Relaxed point defects in NiWB (P-62m)

Each is one defect in a periodic cell, named by the atoms that it adds and removes. Nearby atoms may have rearranged, and its site needn't be the most stable one. Unless it was free, the lattice is the bulk crystal's, which may come from another functional.

One interstitial H atom (B6HNi6W6), relaxed in r2SCAN with the lattice free:
19
Lattice="-2.8437 -4.9683 0 -5.7245 0.0214 0 0 0 -6.5647" pbc="T T T"
Ni -7.139 -4.933 -6.558
B -5.718 -3.285 -6.561
B -2.841 -1.624 -6.561
Ni -0.703 -1.217 -6.558
W -5.198 -4.953 -4.915
H -3.56 -3.701 -4.915
W -7.381 -2.887 -4.915
W -4.53 -2.02 -4.915
B -5.665 -0.055 -4.915
Ni -7.139 -4.933 -3.271
B -5.718 -3.285 -3.268
B -2.841 -1.624 -3.268
Ni -0.703 -1.217 -3.271
Ni -3.564 -3.695 -3.179
B -2.837 -4.953 -1.632
W -7.353 -2.893 -1.632
W -4.553 -1.981 -1.632
W -2.362 -0.012 -1.632
Ni -3.564 -3.695 -0.085
